Relaxed surfaces of Sc6Ge7Br (Cmcm)

Miller indices refer to the conventional cell with roughly a = 3.9 Å, b = 73.1 Å, c = 3.8 Å. A slab's termination, or an adsorbate's site, needn't be the most stable one. Unless it was free, the lattice is the bulk crystal's, which may come from another functional.

A (010) slab (2 Br, 14 Ge and 12 Sc atoms), relaxed in r2SCAN+rVV10:
28
Lattice="3.8019 0 0 0 3.8655 0 0 0 49.2598" pbc="T T F"
Br 0.95 0 7.345
Sc 2.851 1.933 8.646
Ge 2.851 0 10.711
Ge 0.95 1.933 10.717
Sc 0.95 0 12.913
Ge 2.851 1.933 13.692
Ge 0.95 1.933 15.395
Sc 2.851 0 15.914
Sc 0.95 1.933 18.179
Ge 2.851 0 18.661
Ge 2.851 1.933 20.476
Sc 0.95 0 20.965
Sc 2.851 1.933 23.235
Ge 0.95 0 23.732
Ge 2.851 0 25.528
Sc 0.95 1.933 26.025
Sc 2.851 0 28.294
Ge 0.95 1.933 28.784
Ge 0.95 0 30.599
Sc 2.851 1.933 31.081
Sc 0.95 0 33.345
Ge 2.851 1.933 33.865
Ge 0.95 1.933 35.568
Sc 2.851 0 36.347
Ge 0.95 0 38.549
Ge 2.851 1.933 38.543
Sc 0.95 1.933 40.614
Br 2.851 0 41.915

A (171) slab (8 Br, 56 Ge and 48 Sc atoms), relaxed in r2SCAN+rVV10 with the first 50 atoms held:
112
Lattice="5.4219 0 0 1.1981 37.8361 0 0 0 24.9789" pbc="T T F"
Sc 4.935 17.083 10.446
Ge 4.98 7.014 10.639
Ge 0.936 1.868 10.706
Ge 6.223 34.456 10.746
Sc 3.647 2.334 10.826
Sc 2.269 7.774 10.835
Ge 0.846 23.973 10.831
Ge 2.179 29.229 10.792
Sc 4.89 29.702 10.915
Sc 3.512 34.939 10.871
Sc 3.557 24.476 10.961
Sc 0.936 4.525 11.394
Sc 6.223 37.135 11.44
Ge 3.647 5.028 11.524
Sc 2.224 21.227 11.52
Sc 0.846 26.667 11.529
Sc 2.179 31.898 11.484
Ge 3.557 27.132 11.649
Ge 4.89 32.38 11.609
Ge 3.512 37.608 11.563
Ge 4.935 21.986 11.716
Sc 4.98 11.918 11.909
Br 2.269 13.063 12.205
Ge 0.891 18.756 12.28
Ge 3.602 18.761 12.281
Ge 0.936 9.565 12.699
Ge 3.647 9.56 12.698
Br 4.98 15.258 12.774
Sc 2.269 16.403 13.07
Ge 3.692 1.189 13.33
Ge 2.314 6.335 13.262
Ge 4.935 28.549 13.416
Ge 3.557 33.777 13.37
Sc 0.981 1.654 13.45
Sc 5.025 7.094 13.459
Ge 3.602 23.293 13.455
Sc 2.224 29.023 13.539
Sc 6.268 34.26 13.495
Sc 0.891 23.796 13.585
Sc 3.692 3.845 14.018
Ge 0.981 4.348 14.148
Sc 4.98 20.547 14.144
Sc 4.935 31.218 14.108
Sc 3.557 36.455 14.064
Sc 3.602 25.987 14.153
Ge 2.224 31.701 14.233
Ge 6.268 36.928 14.187
Ge 2.269 21.307 14.34
Ge 0.891 26.453 14.273
Sc 2.314 11.238 14.533
Ge 3.699 11.02 7.619
Br 4.967 16.77 7.573
Ge 1.659 9.661 7.712
Ge 2.332 7.278 7.759
Ge 3.526 2.405 7.954
Ge 4.791 29.837 8.049
Ge 3.597 35.048 8
Ge 3.615 24.615 8.121
Sc 0.852 2.943 8.251
Sc 4.74 8.428 8.313
Sc 2.155 17.762 8.269
Sc 2.128 30.36 8.342
Sc 6.252 35.58 8.28
Sc 0.832 25.144 8.368
Ge 4.981 0.474 8.665
Sc 3.566 5.067 8.784
Ge 0.782 5.713 8.769
Ge 6.258 27.897 8.773
Ge 2.15 33.124 8.756
Sc 3.47 37.76 8.819
Ge 2.125 22.734 8.922
Sc 3.546 27.329 8.903
Sc 4.867 32.545 8.862
Sc 4.81 21.974 9.048
Sc 2.286 12.494 9.482
Br 5.033 13.639 9.643
Ge 0.758 19.517 9.658
Ge 3.594 19.451 9.749
Ge 3.669 10.242 10.096
Br 2.27 15.841 10.107
Ge 0.896 10.202 10.184
Ge 0.932 18.119 14.795
Br 4.98 12.48 14.872
Ge 3.581 18.079 14.883
Ge 3.656 8.87 15.23
Ge 1.07 8.803 15.321
Br 2.216 14.682 15.336
Sc 4.964 15.827 15.497
Sc 2.44 6.347 15.931
Sc 3.703 0.992 16.076
Ge 5.124 5.587 16.057
Sc 3.58 33.612 16.117
Ge 0.992 0.424 16.206
Ge 1.045 22.608 16.21
Sc 3.684 23.254 16.195
Sc 4.978 28.397 16.16
Ge 6.298 33.033 16.223
Ge 2.268 27.847 16.314
Sc 0.996 3.177 16.611
Sc 6.319 35.797 16.637
Sc 5.095 10.559 16.71
Sc 2.51 19.893 16.666
Sc 0.976 25.378 16.728
Sc 2.195 30.577 16.699
Ge 3.635 3.706 16.858
Ge 3.657 36.32 16.93
Ge 3.723 25.916 17.025
Ge 4.851 31.11 16.979
Ge 4.918 21.043 17.22
Ge 5.59 18.66 17.267
Br 2.283 11.551 17.406
Ge 3.551 17.301 17.36

A (151) slab (8 Br, 56 Ge and 48 Sc atoms), relaxed in r2SCAN+rVV10 with the first 36 atoms held:
112
Lattice="5.4219 0 0 -1.4679 37.249 0 0 0 25.7396" pbc="T T F"
Sc 0.756 28.813 11.03
Ge 3.467 29.286 11.118
Sc 2.134 23.386 11.405
Ge 4.89 9.147 11.527
Ge -0.577 24.157 11.547
Sc 2.179 9.918 11.67
Ge 0.846 4.018 11.956
Sc 3.557 4.491 12.044
Ge 0.801 20.974 12.337
Ge 3.512 20.979 12.338
Sc -0.532 14.127 12.448
Ge 3.467 36.035 12.367
Sc 0.846 6.716 12.456
Sc 0.756 36.525 12.457
Ge 3.557 7.228 12.55
Br 2.179 15.291 12.664
Ge -0.577 30.824 12.781
Sc 4.935 1.506 12.87
Sc 2.134 31.305 12.87
Ge 2.224 1.987 12.959
Br -0.532 17.52 13.076
Ge 3.512 25.583 13.19
Sc 2.179 18.684 13.291
Sc 0.801 26.094 13.284
Sc -0.577 33.535 13.282
Ge 0.846 11.837 13.403
Ge 3.557 11.831 13.402
Ge 2.134 34.025 13.373
Sc 3.512 28.32 13.696
Ge 0.801 28.793 13.783
Sc -0.532 22.893 14.07
Ge 2.224 8.654 14.192
Ge 2.179 23.664 14.213
Sc 4.935 9.425 14.335
Ge 3.602 3.525 14.622
Sc 0.891 3.998 14.709
Ge -0.716 31.711 7.335
Sc 2.029 32.308 7.648
Br -0.544 18.649 7.814
Ge 3.511 26.509 7.751
Sc 0.728 27.056 7.987
Sc -0.553 34.408 8.024
Ge 2.194 35.086 7.959
Ge 3.612 12.932 8.232
Ge 0.747 29.829 8.185
Ge 1.566 11.591 8.418
Sc 2.063 19.684 8.428
Sc 3.453 29.287 8.359
Ge 2.241 9.216 8.636
Ge 2.022 24.696 8.707
Sc -0.71 23.947 8.888
Sc 4.652 10.397 9.106
Ge 3.434 4.376 9.17
Sc 0.756 4.932 9.431
Ge 0.716 36.538 9.433
Ge 0.668 21.537 9.682
Sc 3.475 7.084 9.814
Ge 0.693 7.723 9.755
Ge 3.506 21.48 9.77
Sc 3.426 36.95 9.751
Ge 4.898 2.485 9.989
Sc 2.194 14.527 9.983
Br -0.48 15.681 10.07
Sc 2.194 2.011 10.202
Ge 2.093 31.297 10.152
Sc -0.602 31.792 10.184
Br 2.181 17.905 10.399
Ge 0.76 26.076 10.544
Sc 3.441 26.588 10.569
Sc 2.099 34.01 10.601
Sc -0.572 19.165 10.685
Ge -0.592 34.513 10.74
Ge 0.805 12.293 10.846
Ge 3.578 12.327 10.756
Ge 0.842 20.518 14.893
Ge 3.492 20.484 14.983
Ge 0.772 35.547 15
Sc 2.22 13.646 15.054
Sc 3.503 36.05 15.139
Sc 3.629 6.223 15.17
Ge 0.888 6.735 15.196
Br -0.533 14.906 15.34
Sc -0.546 30.8 15.538
Sc 2.249 1.019 15.555
Ge 4.977 1.514 15.588
Br 2.128 17.13 15.67
Sc -0.547 18.284 15.756
Ge 2.172 30.326 15.75
Sc 3.594 25.727 15.925
Ge 3.564 11.331 15.969
Ge 0.955 25.088 15.984
Sc 2.176 33.109 15.989
Ge 0.98 11.274 16.058
Sc 0.891 27.879 16.309
Ge -0.536 33.522 16.307
Sc 2.418 22.414 16.634
Ge 3.636 28.435 16.57
Sc 2.358 8.864 16.852
Ge 5.048 8.115 17.033
Ge -0.593 23.595 17.104
Sc -0.415 13.127 17.311
Ge 0.082 21.22 17.322
Sc 3.617 3.524 17.38
Ge 3.458 19.879 17.508
Ge 0.901 2.982 17.554
Sc 0.733 35.652 17.716
Sc 0.92 5.755 17.753
Ge 3.408 34.974 17.781
Br 2.192 14.161 17.925
Ge 3.558 6.302 17.988
Sc 5.041 0.502 18.092
Ge 2.364 1.1 18.405

A (041) slab (6 Br, 42 Ge and 36 Sc atoms), relaxed in r2SCAN+rVV10 with the first 32 atoms held:
84
Lattice="3.8655 0 0 1.9328 37.4084 0 0 0 25.9934" pbc="T T F"
Sc 3.866 1.848 10.949
Ge 1.933 21.269 11.098
Ge 3.866 12.275 11.173
Sc 1.933 31.696 11.321
Sc 1.933 4.575 11.515
Sc 1.933 14.311 11.595
Ge 3.866 24.193 11.705
Ge 1.933 34.405 11.884
Ge 1.933 7.299 12.081
Sc 1.933 26.368 12.157
Br 1.933 17.689 12.297
Sc 3.866 36.65 12.35
Sc 3.866 9.733 12.586
Ge 1.933 29.054 12.714
Ge 1.933 1.941 12.91
Ge 1.933 11.884 13.033
Ge 3.866 20.888 12.961
Ge 3.866 30.831 13.083
Ge 3.866 3.717 13.279
Sc 1.933 23.039 13.407
Sc 3.866 33.53 13.644
Br 3.866 15.082 13.697
Sc 3.866 6.404 13.837
Ge 3.866 25.472 13.912
Ge 1.933 35.775 14.11
Ge 1.933 8.578 14.288
Sc 3.866 18.461 14.398
Sc 3.866 28.197 14.478
Sc 3.866 1.075 14.672
Ge 1.933 20.496 14.821
Ge 3.866 11.502 14.895
Sc 1.933 30.924 15.044
Ge 3.866 13.194 7.518
Sc 1.933 32.715 7.823
Ge 3.866 25.312 7.905
Sc 1.933 5.565 8
Ge 1.933 35.485 8.063
Ge 1.933 8.336 8.225
Sc 1.933 15.144 8.28
Sc 1.933 27.168 8.38
Sc 1.933 0.03 8.588
Br 1.933 18.26 8.644
Ge 1.933 30.001 8.677
Ge 1.933 2.828 8.916
Sc 3.866 10.538 8.876
Ge 1.933 12.64 9.212
Ge 3.866 31.631 9.344
Ge 3.866 4.478 9.523
Ge 3.866 21.843 9.456
Sc 1.933 23.951 9.634
Sc 3.866 34.347 9.892
Sc 3.866 7.195 10.098
Br 3.866 15.792 10.163
Ge 3.866 26.293 10.177
Ge 1.933 36.578 10.34
Ge 1.933 9.301 10.525
Sc 3.866 19.228 10.586
Sc 3.866 29.02 10.7
Sc 1.933 3.752 15.293
Sc 1.933 13.544 15.407
Ge 3.866 23.471 15.469
Ge 1.933 33.602 15.653
Ge 1.933 6.478 15.816
Br 1.933 16.979 15.83
Sc 1.933 25.577 15.896
Sc 3.866 35.833 16.101
Sc 3.866 8.82 16.36
Ge 1.933 10.929 16.537
Ge 1.933 28.293 16.47
Ge 1.933 1.14 16.65
Ge 3.866 20.132 16.781
Sc 1.933 22.234 17.117
Ge 3.866 29.943 17.077
Ge 3.866 2.77 17.317
Br 3.866 14.511 17.35
Sc 3.866 32.742 17.405
Sc 3.866 5.603 17.613
Sc 3.866 17.628 17.713
Ge 3.866 24.436 17.769
Ge 1.933 34.695 17.931
Sc 3.866 27.206 17.993
Ge 1.933 7.46 18.089
Sc 3.866 0.056 18.171
Ge 1.933 19.577 18.476

A (110) slab (6 Br, 42 Ge and 36 Sc atoms), relaxed in r2SCAN+rVV10 with the first 31 atoms held:
84
Lattice="3.8019 0 0 0 36.6784 0 0 0 26.3222" pbc="T T F"
Ge 0.95 14.306 11.036
Sc 2.851 12.108 11.152
Sc 0.95 9.106 11.31
Ge 0.95 6.366 11.455
Sc 2.851 4.066 11.576
Ge 2.851 1.303 11.722
Ge 0.95 36.19 11.816
Sc 0.95 33.428 11.962
Ge 2.851 31.127 12.084
Sc 2.851 28.387 12.228
Sc 0.95 25.386 12.387
Ge 2.851 23.187 12.503
Br 0.95 19.93 12.675
Sc 0.95 16.484 12.856
Ge 2.851 14.403 12.966
Ge 0.95 11.426 13.123
Ge 2.851 9.727 13.213
Sc 2.851 6.948 13.36
Ge 0.95 4.656 13.48
Sc 0.95 1.903 13.626
Sc 2.851 35.794 13.773
Ge 2.851 33.041 13.918
Sc 0.95 30.749 14.039
Ge 0.95 27.97 14.186
Ge 2.851 26.271 14.275
Ge 0.95 23.294 14.432
Sc 2.851 21.213 14.542
Br 2.851 17.767 14.724
Ge 0.95 14.51 14.896
Sc 2.851 12.311 15.012
Sc 0.95 9.31 15.17
Ge 0.95 5.829 7.495
Ge 2.851 0.975 7.669
Sc 2.851 3.792 7.67
Sc 0.95 8.62 7.68
Ge 0.95 36.033 7.754
Sc 0.95 33.229 8.035
Ge 2.851 31.19 8.087
Sc 2.851 28.351 8.405
Sc 0.95 25.172 8.634
Ge 2.851 23.023 8.692
Br 0.95 19.432 8.935
Ge 0.95 11.125 8.974
Ge 2.851 14.349 9.221
Ge 2.851 9.447 9.38
Sc 0.95 16.456 9.428
Sc 2.851 6.64 9.481
Ge 0.95 4.364 9.552
Sc 0.95 1.622 9.708
Sc 2.851 35.624 9.856
Ge 2.851 32.875 9.984
Sc 0.95 30.614 10.146
Ge 0.95 27.843 10.283
Ge 0.95 23.042 10.433
Ge 2.851 26.108 10.381
Sc 2.851 20.943 10.567
Br 2.851 17.561 11.116
Ge 0.95 6.569 15.375
Sc 2.851 4.275 15.451
Ge 2.851 1.52 15.629
Ge 0.95 36.386 15.726
Sc 0.95 33.626 15.838
Ge 2.851 31.351 15.997
Sc 2.851 28.59 16.1
Br 0.95 20.099 16.267
Sc 0.95 25.555 16.423
Ge 2.851 23.353 16.462
Sc 0.95 16.814 16.793
Ge 2.851 14.725 16.903
Ge 0.95 11.468 17.026
Sc 2.851 7.058 17.271
Ge 2.851 9.853 17.289
Ge 0.95 5.036 17.433
Sc 0.95 2.146 17.485
Sc 2.851 35.956 17.637
Sc 0.95 31.034 17.932
Ge 2.851 33.072 17.89
Sc 2.851 21.15 17.994
Ge 0.95 28.217 18.118
Ge 0.95 23.246 18.232
Ge 2.851 26.658 18.318
Br 2.851 18.278 18.484
Sc 2.851 12.648 18.581
Ge 0.95 14.773 18.677

A (021) slab (6 Br, 42 Ge and 36 Sc atoms), relaxed in r2SCAN+rVV10 with the first 30 atoms held:
84
Lattice="3.8655 0 0 1.9328 36.8242 0 0 0 26.1687" pbc="T T F"
Sc 3.866 2.76 11.155
Ge 3.866 21.906 11.232
Sc 1.933 5.53 11.443
Sc 1.933 24.091 11.458
Ge 1.933 8.298 11.73
Ge 3.866 26.563 11.715
Sc 3.866 10.771 11.987
Sc 3.866 29.331 12.002
Ge 1.933 12.955 12.214
Sc 1.933 32.101 12.29
Br 3.866 16.205 12.551
Ge 1.933 34.853 12.575
Sc 1.933 0.309 12.812
Sc 3.866 19.637 12.907
Ge 1.933 3.051 13.097
Ge 1.933 21.705 13.122
Ge 3.866 4.856 13.284
Ge 3.866 24.675 13.43
Sc 3.866 7.585 13.567
Sc 1.933 26.884 13.659
Ge 1.933 9.794 13.797
Ge 1.933 29.613 13.943
Ge 3.866 12.764 14.105
Ge 3.866 31.418 14.13
Sc 1.933 14.832 14.32
Sc 3.866 34.16 14.415
Br 1.933 18.264 14.676
Ge 1.933 36.44 14.651
Sc 3.866 2.368 14.937
Ge 3.866 21.514 15.013
Ge 3.866 22.285 7.535
Ge 3.866 26.738 7.734
Ge 1.933 8.906 7.809
Sc 1.933 24.48 7.771
Sc 1.933 6.133 7.852
Sc 3.866 29.624 8.209
Sc 3.866 11.054 8.26
Ge 1.933 13.122 8.495
Sc 1.933 32.568 8.523
Ge 1.933 35.481 8.667
Br 3.866 16.781 8.84
Sc 1.933 0.672 8.965
Ge 1.933 3.512 9.024
Ge 1.933 21.933 9.174
Sc 3.866 19.955 9.327
Ge 3.866 5.22 9.481
Ge 3.866 25.095 9.637
Sc 3.866 7.977 9.771
Sc 1.933 27.254 9.827
Ge 1.933 10.154 10.002
Ge 1.933 29.983 10.095
Ge 3.866 13.235 10.204
Ge 3.866 31.832 10.287
Sc 1.933 15.284 10.382
Sc 3.866 34.58 10.586
Ge 3.866 0.026 10.806
Br 1.933 18.681 11.027
Sc 1.933 5.094 15.286
Sc 1.933 23.74 15.351
Ge 1.933 7.87 15.529
Ge 3.866 26.202 15.529
Sc 3.866 28.984 15.828
Sc 3.866 10.386 15.907
Ge 1.933 12.579 16.102
Br 3.866 15.887 16.122
Sc 1.933 31.659 16.107
Ge 1.933 34.404 16.421
Sc 3.866 19.159 16.59
Sc 3.866 36.678 16.626
Ge 1.933 21.292 16.739
Ge 1.933 2.625 16.902
Ge 3.866 4.317 17.405
Sc 3.866 7.192 17.402
Ge 3.866 24.545 17.372
Sc 1.933 26.489 17.51
Ge 1.933 9.121 17.671
Sc 1.933 14.709 17.725
Ge 3.866 12.645 17.859
Ge 1.933 29.325 17.932
Ge 3.866 30.918 18.117
Br 1.933 17.776 18.316
Sc 3.866 33.75 18.264
Sc 3.866 1.702 18.526
Ge 1.933 35.746 18.562

A (021) slab (6 Br, 42 Ge and 36 Sc atoms), relaxed in r2SCAN+rVV10 with the first 34 atoms held:
84
Lattice="3.8655 0 0 1.9328 36.8242 0 0 0 27.6573" pbc="T T F"
Ge 3.866 5.248 11.608
Ge 3.866 25.068 11.755
Sc 3.866 7.978 11.892
Sc 1.933 27.277 11.984
Ge 1.933 10.186 12.121
Ge 1.933 30.006 12.267
Ge 3.866 13.157 12.429
Ge 3.866 31.811 12.455
Sc 1.933 15.225 12.644
Sc 3.866 34.553 12.739
Ge 3.866 0.009 12.976
Br 1.933 18.657 13
Sc 3.866 2.76 13.261
Ge 3.866 21.906 13.338
Sc 1.933 5.53 13.549
Sc 1.933 24.091 13.564
Ge 1.933 8.298 13.836
Ge 3.866 26.563 13.821
Sc 3.866 10.771 14.093
Sc 3.866 29.331 14.108
Ge 1.933 12.955 14.32
Sc 1.933 32.101 14.396
Br 3.866 16.205 14.657
Ge 1.933 34.853 14.681
Sc 1.933 0.309 14.918
Sc 3.866 19.637 15.013
Ge 1.933 3.051 15.203
Ge 1.933 21.705 15.228
Ge 3.866 4.856 15.39
Ge 3.866 24.675 15.536
Sc 3.866 7.585 15.673
Sc 1.933 26.884 15.765
Ge 1.933 9.794 15.903
Ge 1.933 29.613 16.049
Ge 1.933 22.447 7.809
Sc 3.866 20.455 7.895
Ge 3.866 25.772 7.869
Sc 1.933 27.698 8.136
Ge 1.933 30.57 8.298
Ge 3.866 32.168 8.446
Sc 3.866 34.993 8.87
Ge 3.866 0.191 9.019
Br 1.933 18.907 9.165
Sc 3.866 3.061 9.492
Ge 3.866 22.397 9.612
Sc 1.933 24.582 9.69
Sc 1.933 5.987 9.821
Ge 1.933 8.855 9.949
Ge 3.866 27.011 10.014
Sc 3.866 10.975 10.34
Sc 3.866 29.798 10.285
Sc 1.933 32.47 10.567
Ge 1.933 12.973 10.695
Ge 1.933 35.22 10.815
Br 3.866 16.414 11.038
Sc 1.933 0.658 11.083
Sc 3.866 19.998 11.329
Ge 1.933 3.406 11.362
Ge 1.933 22.074 11.536
Ge 3.866 12.788 16.121
Sc 1.933 14.864 16.328
Ge 3.866 31.455 16.296
Br 1.933 18.448 16.619
Sc 3.866 34.204 16.575
Ge 1.933 36.466 16.842
Ge 3.866 21.888 16.962
Sc 3.866 2.391 17.091
Sc 1.933 23.887 17.318
Sc 1.933 5.064 17.373
Ge 1.933 7.851 17.643
Ge 3.866 26.007 17.708
Sc 3.866 28.875 17.836
Sc 3.866 10.28 17.967
Ge 1.933 12.464 18.045
Sc 1.933 31.8 18.165
Br 3.866 15.955 18.493
Ge 1.933 34.67 18.638
Sc 3.866 36.693 18.787
Ge 1.933 2.694 19.212
Ge 3.866 4.292 19.359
Sc 3.866 7.163 19.522
Ge 1.933 9.09 19.788
Ge 3.866 12.415 19.848
Sc 1.933 14.406 19.762
